Relaxed structures: P42/mnm TiO2(101) on Fm-3m Be2C(111)

2 cells of TiO2(101) on 6 of Be2C(111), with [10-1] along [1-21]; the film is strained by +0.0% and −2.9% in the plane and +1.0% along its normal. The learned potential PET-MAD placed the film on the substrate, for up to three pairs of terminations. DFT then relaxed up to 6 Å on each side of the interface, with the rest of the substrate held and the rest of the film rigid, and the same atoms of each slab alone.

The interface (96 Be, 48 C, 64 O and 32 Ti atoms), relaxed in r2SCAN+rVV10:
240
Lattice="0 5.2971 0 -9.1749 0 0 0 0 53.76" pbc="T T F"
Be -7.645 0.885 7.226
Be -4.587 0.885 7.226
Be -1.529 0.885 7.226
Be -6.116 3.534 7.226
Be -3.058 3.534 7.226
Be 0 3.534 7.226
C -9.173 1.767 7.699
C -6.115 1.767 7.699
C -3.057 1.767 7.699
C -7.644 4.415 7.699
C -4.586 4.415 7.699
C -1.528 4.415 7.699
Be -9.174 0.002 8.321
Be -6.115 0.002 8.321
Be -3.057 0.002 8.321
Be -7.645 2.65 8.321
Be -4.586 2.65 8.321
Be -1.528 2.65 8.321
Be -9.174 1.767 9.575
Be -6.115 1.767 9.575
Be -3.057 1.767 9.575
Be -7.644 4.415 9.575
Be -4.586 4.415 9.575
Be -1.528 4.415 9.575
C -6.116 0.001 10.212
C -3.058 0.001 10.212
C 0 0.001 10.212
C -7.646 2.649 10.212
C -4.587 2.649 10.212
C -1.529 2.649 10.212
Be -7.645 0.883 10.821
Be -4.587 0.883 10.821
Be -1.529 0.883 10.821
Be -6.116 3.532 10.821
Be -3.058 3.532 10.821
Be 0 3.532 10.821
Be -6.117 0 12.063
Be -3.058 0 12.063
Be 0 0 12.063
Be -7.646 2.649 12.063
Be -4.587 2.649 12.063
Be -1.529 2.649 12.063
C -7.646 0.883 12.687
C -4.587 0.883 12.687
C -1.529 0.883 12.687
C -6.117 3.531 12.687
C -3.058 3.531 12.687
C 0 3.531 12.687
Be -6.117 1.766 13.311
Be -3.058 1.766 13.311
Be 0 1.766 13.311
Be -7.646 4.414 13.311
Be -4.587 4.414 13.311
Be -1.529 4.414 13.311
Be -7.646 0.883 14.56
Be -4.587 0.883 14.56
Be -1.529 0.883 14.56
Be -6.117 3.531 14.56
Be -3.058 3.531 14.56
Be 0 3.531 14.56
C -6.117 1.766 15.184
C -3.058 1.766 15.184
C 0 1.766 15.184
C -7.646 4.414 15.184
C -4.587 4.414 15.184
C -1.529 4.414 15.184
Be -6.117 0 15.808
Be -3.058 0 15.808
Be 0 0 15.808
Be -7.646 2.649 15.808
Be -4.587 2.649 15.808
Be -1.529 2.649 15.808
Be -6.117 1.766 17.057
Be -3.058 1.766 17.057
Be 0 1.766 17.057
Be -7.646 4.414 17.057
Be -4.587 4.414 17.057
Be -1.529 4.414 17.057
C -6.117 0 17.681
C -3.058 0 17.681
C 0 0 17.681
C -7.646 2.649 17.681
C -4.587 2.649 17.681
C -1.529 2.649 17.681
Be -7.646 0.883 18.306
Be -4.587 0.883 18.306
Be -1.529 0.883 18.306
Be -6.117 3.531 18.306
Be -3.058 3.531 18.306
Be 0 3.531 18.306
Be -6.117 0 19.554
Be -3.058 0 19.554
Be 0 0 19.554
Be -7.646 2.649 19.554
Be -4.587 2.649 19.554
Be -1.529 2.649 19.554
C -7.646 0.883 20.178
C -4.587 0.883 20.178
C -1.529 0.883 20.178
C -6.117 3.531 20.178
C -3.058 3.531 20.178
C 0 3.531 20.178
Be -6.117 1.766 20.803
Be -3.058 1.766 20.803
Be 0 1.766 20.803
Be -7.646 4.414 20.803
Be -4.587 4.414 20.803
Be -1.529 4.414 20.803
Be -7.644 0.882 22.068
Be -4.593 0.886 22.055
Be -1.525 0.882 22.051
Be -9.17 3.534 22.055
Be -6.119 3.531 22.068
Be -3.063 3.531 22.051
C -3.066 1.773 22.645
C -1.522 4.421 22.645
C -9.17 1.749 22.656
C -6.119 1.764 22.688
C -7.644 4.413 22.688
C -4.593 4.398 22.656
Be -3.083 0.003 23.294
Be -7.676 2.637 23.333
Be -4.591 2.64 23.322
Be -1.505 2.652 23.294
Be -9.172 5.289 23.322
Be -6.087 5.285 23.333
Be -3.031 1.82 24.543
Be -1.558 4.469 24.543
Be -0.022 1.704 24.638
Be -6.161 1.767 24.636
Be -7.603 4.415 24.636
Be -4.567 4.352 24.638
C -3.074 0.017 25.079
C -1.515 2.666 25.078
C -7.689 2.634 25.185
C -6.074 5.282 25.186
C -4.567 2.63 25.251
C -0.023 5.278 25.252
Be -4.55 0.87 25.601
Be -0.039 3.518 25.6
Be -7.607 0.825 25.942
Be -1.706 0.986 25.896
Be -6.158 3.473 25.943
Be -2.884 3.634 25.896
O -7.304 0.85 27.52
O -2.223 1.136 27.455
O -6.462 3.498 27.52
O -2.37 3.785 27.455
Ti -3.349 2.381 28.337
Ti -1.243 5.029 28.337
Ti -7.879 2.389 28.352
Ti -5.888 5.038 28.352
O -4.851 1.317 28.848
O -8.915 3.966 28.848
O -0.214 1.339 29.06
O -4.377 3.988 29.059
O -7.107 2.537 30.003
O -2.56 2.477 29.978
O -2.032 5.125 29.977
O -6.66 5.186 30.003
Ti -5.682 1.414 30.785
Ti -1.091 1.402 30.756
Ti -3.501 4.05 30.755
Ti -8.085 4.063 30.785
O -8.917 0.292 31.529
O -4.308 0.306 31.477
O -4.85 2.941 31.529
O -0.284 2.955 31.477
O -6.595 1.394 32.463
O -2.023 1.423 32.495
O -7.173 4.042 32.464
O -2.569 4.071 32.495
Ti -8.03 0.32 33.276
Ti -3.442 0.32 33.276
Ti -5.738 2.968 33.276
Ti -1.15 2.968 33.276
O -8.892 1.87 34.033
O -4.304 1.87 34.033
O -4.875 4.519 34.033
O -0.288 4.519 34.033
O -7.167 0.324 35.029
O -2.58 0.324 35.029
O -6.599 2.972 35.03
O -2.012 2.972 35.03
Ti -8.03 1.875 35.787
Ti -3.442 1.875 35.787
Ti -5.738 4.523 35.787
Ti -1.15 4.523 35.787
O -4.875 0.777 36.545
O -0.288 0.777 36.545
O -8.892 3.426 36.545
O -4.304 3.426 36.545
O -7.167 1.879 37.541
O -2.58 1.879 37.541
O -6.599 4.527 37.541
O -2.012 4.527 37.541
Ti -5.738 0.781 38.299
Ti -1.15 0.781 38.299
Ti -8.03 3.43 38.299
Ti -3.442 3.43 38.299
O -4.875 2.332 39.056
O -0.288 2.332 39.056
O -8.892 4.981 39.057
O -4.304 4.981 39.057
O -6.599 0.785 40.053
O -2.012 0.785 40.053
O -7.167 3.434 40.052
O -2.58 3.434 40.052
Ti -5.738 2.336 40.81
Ti -1.15 2.336 40.81
Ti -8.03 4.985 40.81
Ti -3.442 4.985 40.81
O -8.89 1.226 41.575
O -4.302 1.226 41.575
O -4.878 3.874 41.575
O -0.29 3.874 41.575
O -6.608 2.333 42.567
O -2.021 2.333 42.567
O -7.158 4.981 42.567
O -2.571 4.981 42.567
Ti -7.933 1.214 43.358
Ti -3.346 1.214 43.358
Ti -5.834 3.862 43.357
Ti -1.247 3.862 43.357
O -4.852 0.147 44.027
O -0.265 0.147 44.027
O -8.914 2.796 44.026
O -4.327 2.796 44.026
O -7.161 1.272 45.095
O -2.574 1.272 45.095
O -6.605 3.921 45.095
O -2.018 3.921 45.095
Ti -5.524 0.254 45.721
Ti -0.936 0.254 45.721
Ti -8.243 2.904 45.722
Ti -3.656 2.904 45.722
O -4.829 1.711 46.54
O -0.241 1.711 46.54
O -8.939 4.36 46.54
O -4.352 4.36 46.54

The strained slab of P42/mnm TiO2(101) alone (64 O and 32 Ti atoms), relaxed in r2SCAN+rVV10:
96
Lattice="0 5.2971 0 -9.1749 0 0 0 0 32" pbc="T T F"
O -7.121 0.926 6.508
O -2.53 0.928 6.508
O -6.647 3.575 6.507
O -2.063 3.576 6.508
Ti -7.825 2.393 7.309
Ti -3.24 2.39 7.309
Ti -5.943 5.041 7.309
Ti -1.353 5.038 7.309
O -4.874 1.378 7.952
O -0.285 1.379 7.955
O -8.895 4.027 7.952
O -4.309 4.027 7.955
O -7.154 2.491 9.015
O -2.568 2.488 9.014
O -6.615 5.14 9.014
O -2.025 5.137 9.014
Ti -5.649 1.434 9.69
Ti -1.062 1.434 9.688
Ti -8.119 4.082 9.691
Ti -3.531 4.082 9.688
O -8.9 0.312 10.48
O -4.313 0.312 10.479
O -4.868 2.961 10.48
O -0.281 2.961 10.479
O -6.596 1.416 11.466
O -2.009 1.416 11.467
O -7.173 4.064 11.466
O -2.585 4.065 11.467
Ti -8.03 0.315 12.233
Ti -3.443 0.315 12.233
Ti -5.738 2.963 12.233
Ti -1.151 2.963 12.233
O -8.893 1.866 12.991
O -4.305 1.866 12.991
O -4.876 4.514 12.991
O -0.289 4.514 12.991
O -7.168 0.319 13.987
O -2.58 0.319 13.987
O -6.6 2.967 13.988
O -2.013 2.967 13.988
Ti -8.03 1.87 14.745
Ti -3.443 1.87 14.745
Ti -5.738 4.518 14.745
Ti -1.151 4.518 14.745
O -4.876 0.773 15.503
O -0.289 0.773 15.503
O -8.893 3.421 15.503
O -4.305 3.421 15.503
O -7.168 1.874 16.498
O -2.58 1.874 16.498
O -6.6 4.522 16.499
O -2.013 4.522 16.499
Ti -5.738 0.776 17.257
Ti -1.151 0.776 17.257
Ti -8.03 3.425 17.257
Ti -3.443 3.425 17.257
O -4.876 2.328 18.014
O -0.289 2.328 18.014
O -8.893 4.976 18.014
O -4.305 4.976 18.014
O -6.6 0.78 19.011
O -2.013 0.78 19.011
O -7.168 3.43 19.01
O -2.58 3.43 19.01
Ti -5.738 2.332 19.768
Ti -1.151 2.332 19.768
Ti -8.03 4.98 19.768
Ti -3.443 4.98 19.768
O -8.89 1.221 20.533
O -4.303 1.221 20.533
O -4.878 3.87 20.533
O -0.291 3.87 20.533
O -6.609 2.328 21.525
O -2.021 2.328 21.525
O -7.159 4.976 21.524
O -2.572 4.976 21.524
Ti -7.934 1.209 22.315
Ti -3.346 1.209 22.315
Ti -5.835 3.857 22.314
Ti -1.247 3.857 22.314
O -4.853 0.142 22.984
O -0.265 0.142 22.984
O -8.915 2.791 22.984
O -4.328 2.791 22.984
O -7.162 1.267 24.053
O -2.574 1.267 24.053
O -6.606 3.916 24.053
O -2.019 3.916 24.053
Ti -5.524 0.25 24.679
Ti -0.937 0.25 24.679
Ti -8.244 2.899 24.68
Ti -3.657 2.899 24.68
O -4.829 1.706 25.498
O -0.242 1.706 25.498
O -8.94 4.355 25.497
O -4.353 4.355 25.497
